Relaxed structures from a DFT study of gaseous nacnac; name: the neutral radical of the N,N'-dimethyl-2,4-pentanediiminato ligand

They can include metastable forms and fragments. An ion may have rearranged or come apart. Learned potentials proposed many of the starting structures.

The neutral form of the molecule with SMILES C[N]C(C)=CC(C)=NC (7 C, 13 H and 2 N atoms, doublet), relaxed in ωB97X-D3(BJ):
22
pbc="F F F"
C 2.9 -0.247 1.14
N 1.507 -0.147 0.755
C 1.227 -0.002 -0.507
C 2.297 0.063 -1.582
C -0.138 0.104 -0.938
C -1.359 0.078 -0.163
C -1.336 -0.079 1.339
N -2.432 0.2 -0.885
C -3.737 0.19 -0.252
H 3.474 0.654 0.854
H 3.399 -1.112 0.667
H 2.972 -0.366 2.231
H 2.983 0.905 -1.397
H 1.861 0.187 -2.582
H 2.906 -0.855 -1.581
H -0.319 0.223 -2.009
H -2.345 -0.077 1.767
H -0.743 0.726 1.794
H -0.823 -1.011 1.614
H -3.854 1.016 0.472
H -3.93 -0.755 0.287
H -4.51 0.304 -1.025

The cation of the molecule with SMILES C[N]C(C)=CC(C)=NC (7 C, 13 H and 2 N atoms, charge +1, singlet), relaxed in ωB97X-D3(BJ):
22
pbc="F F F"
C 1.945 -1.051 0.144
N 0.732 -0.306 -0.163
C 0.409 0.372 -1.281
C 1.309 0.452 -2.471
C -0.852 0.931 -1.078
C -1.262 0.56 0.203
C -2.528 0.877 0.93
N -0.278 -0.189 0.736
C -0.216 -0.834 2.041
H 2.587 -1.024 -0.742
H 1.704 -2.098 0.375
H 2.478 -0.589 0.986
H 2.267 0.931 -2.216
H 0.826 1.052 -3.252
H 1.515 -0.547 -2.884
H -1.411 1.54 -1.784
H -3.085 -0.039 1.18
H -3.166 1.501 0.293
H -2.326 1.43 1.859
H -0.173 -1.926 1.929
H -1.127 -0.569 2.588
H 0.654 -0.474 2.606

The anion of the molecule with SMILES C[N]C(C)=CC(C)=NC (7 C, 13 H and 2 N atoms, charge -1, singlet), relaxed in ωB97X-D3(BJ):
22
pbc="F F F"
C 2.93 -0.543 -0.929
N 1.499 -0.36 -0.908
C 0.924 -0.067 0.233
C 1.772 0.076 1.499
C -0.475 0.145 0.429
C -1.533 0.084 -0.535
C -1.215 -0.24 -1.98
N -2.806 0.288 -0.291
C -3.171 0.6 1.069
H 3.292 -1.376 -0.284
H 3.252 -0.784 -1.958
H 3.51 0.357 -0.622
H 2.532 0.866 1.377
H 1.154 0.323 2.374
H 2.317 -0.86 1.713
H -0.761 0.383 1.455
H -0.504 0.489 -2.398
H -0.709 -1.214 -2.062
H -2.155 -0.24 -2.553
H -4.265 0.747 1.135
H -2.9 -0.204 1.789
H -2.687 1.528 1.448

The neutral form of the molecule with SMILES CN=C(C)C=C(C)[N] (6 C, 10 H and 2 N atoms, triplet), relaxed in ωB97X-D3(BJ):
18
pbc="F F F"
C -2.198 0.532 0.414
N -0.757 0.487 0.282
C -0.221 -0.571 -0.249
C -1.033 -1.756 -0.733
C 1.208 -0.646 -0.394
C 2.197 0.336 -0.015
C 1.89 1.671 0.631
N 3.421 0.038 -0.25
H -2.494 1.484 0.876
H -2.705 0.451 -0.565
H -2.579 -0.291 1.046
H -1.623 -2.185 0.092
H -1.746 -1.445 -1.513
H -0.393 -2.547 -1.147
H 1.62 -1.552 -0.845
H 1.231 2.262 -0.018
H 1.352 1.518 1.576
H 2.829 2.212 0.813

The cation of the molecule with SMILES CN=C(C)C=C(C)[N] (6 C, 10 H and 2 N atoms, charge +1, doublet), relaxed in ωB97X-D3(BJ):
18
pbc="F F F"
C -2.236 0.676 -0.057
N -0.832 0.303 -0.024
C -0.277 -0.867 0.135
C -0.993 -2.158 0.328
C 1.149 -0.617 0.07
C 1.279 0.818 -0.139
C 2.539 1.602 -0.274
N 0.101 1.357 -0.195
H -2.446 1.147 -1.027
H -2.418 1.409 0.742
H -2.859 -0.214 0.083
H -1.53 -2.437 -0.594
H -0.28 -2.957 0.566
H -1.727 -2.084 1.144
H 1.941 -1.364 0.162
H 3.125 1.235 -1.13
H 2.307 2.664 -0.422
H 3.156 1.488 0.631

The anion of the molecule with SMILES CN=C(C)C=C(C)[N] (6 C, 10 H and 2 N atoms, charge -1, doublet), relaxed in ωB97X-D3(BJ):
18
pbc="F F F"
C 2.283 -0.791 1.147
N 1.935 0.569 0.815
C 0.762 0.746 0.254
C 0.426 2.186 -0.082
C -0.198 -0.261 -0.058
C -1.479 -0.05 -0.673
C -2.32 -1.317 -0.896
N -2.05 1.029 -1.072
H 3.286 -0.816 1.61
H 2.31 -1.463 0.259
H 1.573 -1.26 1.865
H 1.266 2.828 0.222
H -0.498 2.504 0.428
H 0.231 2.303 -1.161
H 0.033 -1.302 0.181
H -2.51 -1.815 0.069
H -3.281 -1.069 -1.369
H -1.771 -2.022 -1.541

The neutral form of the molecule with SMILES CN=C=CC(C)=NC (6 C, 10 H and 2 N atoms, singlet), relaxed in ωB97X-D3(BJ):
18
pbc="F F F"
C 3.106 -0.223 -1.383
N 2.446 -0.043 -0.096
C 1.301 0.309 0.066
C 0.054 0.683 0.328
C -1.051 -0.296 0.451
C -0.698 -1.754 0.272
N -2.263 0.009 0.695
C -2.626 1.406 0.873
H 3.996 0.422 -1.414
H 2.449 0.013 -2.235
H 3.445 -1.267 -1.458
H -0.13 1.751 0.452
H 0.059 -2.066 1.01
H -0.275 -1.933 -0.73
H -1.602 -2.362 0.397
H -3.706 1.477 1.072
H -2.41 2.008 -0.028
H -2.095 1.867 1.725

The cation of the molecule with SMILES CN=C=CC(C)=NC (6 C, 10 H and 2 N atoms, charge +1, doublet), relaxed in ωB97X-D3(BJ):
18
pbc="F F F"
C 2.57 0.401 -2.756
N 1.476 0.712 -1.888
C 0.604 0.928 -1.176
C -0.474 1.237 -0.323
C -0.849 0.279 0.65
C -1.989 0.551 1.589
N -0.117 -0.82 0.634
C -0.414 -1.864 1.585
H 2.215 0.435 -3.795
H 2.926 -0.607 -2.504
H 3.366 1.141 -2.597
H -0.965 2.204 -0.457
H -2.45 1.529 1.403
H -2.761 -0.227 1.483
H -1.636 0.522 2.632
H -1.441 -2.245 1.436
H 0.295 -2.69 1.462
H -0.357 -1.485 2.622

The anion of the molecule with SMILES CN=C=CC(C)=NC (6 C, 10 H and 2 N atoms, charge -1, doublet), relaxed in ωB97X-D3(BJ):
18
pbc="F F F"
C 3.211 -0.497 -1.554
N 2.418 0.008 -0.454
C 1.162 -0.151 -0.402
C 0.106 0.422 0.314
C -1.21 -0.144 0.37
C -1.453 -1.452 -0.366
N -2.25 0.332 0.999
C -2.059 1.573 1.716
H 3.487 0.316 -2.255
H 2.684 -1.277 -2.14
H 4.159 -0.93 -1.181
H 0.31 1.367 0.834
H -0.827 -2.258 0.051
H -1.184 -1.36 -1.43
H -2.514 -1.724 -0.269
H -3.007 1.869 2.202
H -1.746 2.409 1.055
H -1.285 1.498 2.51

The neutral form of the molecule with SMILES C=NC(C)=CC(C)=NC (7 C, 12 H and 2 N atoms, singlet), relaxed in ωB97X-D3(BJ):
21
pbc="F F F"
C 1.47 -1.173 -1.126
N 1.681 -0.197 -0.353
C 0.934 -0.098 0.843
C 1.79 -0.124 2.08
C -0.402 0.061 0.862
C -1.319 0.089 -0.317
C -2.436 -0.929 -0.271
N -1.269 0.884 -1.309
C -0.262 1.923 -1.386
H 0.738 -1.969 -0.901
H 2.027 -1.242 -2.071
H 2.348 -1.072 2.14
H 1.182 -0.01 2.988
H 2.533 0.688 2.037
H -0.884 0.127 1.844
H -3.026 -0.812 0.653
H -2.028 -1.954 -0.262
H -3.094 -0.803 -1.141
H 0.537 1.61 -2.078
H 0.209 2.175 -0.421
H -0.727 2.827 -1.811

The cation of the molecule with SMILES C=NC(C)=CC(C)=NC (7 C, 12 H and 2 N atoms, charge +1, doublet), relaxed in ωB97X-D3(BJ):
21
pbc="F F F"
C 2.749 0 -0.705
N 1.92 -0.156 0.203
C 1.104 -0.334 1.165
C 1.676 -0.676 2.517
C -0.327 -0.223 1.024
C -1.063 0.096 -0.158
C -2.568 0.158 -0.077
N -0.377 0.317 -1.249
C -1.096 0.644 -2.461
H 3.058 -0.855 -1.324
H 3.164 0.999 -0.906
H 2.771 -0.733 2.492
H 1.264 -1.642 2.848
H 1.365 0.091 3.244
H -0.881 -0.41 1.947
H -2.935 -0.064 0.934
H -3.02 -0.563 -0.776
H -2.926 1.159 -0.364
H -1.788 -0.169 -2.742
H -0.386 0.805 -3.282
H -1.703 1.556 -2.329

The anion of the molecule with SMILES C=NC(C)=CC(C)=NC (7 C, 12 H and 2 N atoms, charge -1, doublet), relaxed in ωB97X-D3(BJ):
21
pbc="F F F"
C 2.111 2.246 0.326
N 2.356 0.992 -0.009
C 1.396 0.038 -0.083
C 1.969 -1.349 -0.31
C 0.01 0.315 -0.02
C -1.123 -0.561 0.06
C -0.957 -2.058 0.282
N -2.379 -0.188 -0.007
C -2.648 1.213 -0.226
H 1.135 2.614 0.68
H 2.948 2.956 0.31
H 3.038 -1.238 -0.541
H 1.881 -1.998 0.579
H 1.478 -1.875 -1.145
H -0.235 1.377 -0.052
H -1.951 -2.479 0.494
H -0.283 -2.274 1.125
H -0.547 -2.562 -0.607
H -2.178 1.606 -1.153
H -3.738 1.369 -0.308
H -2.283 1.856 0.604
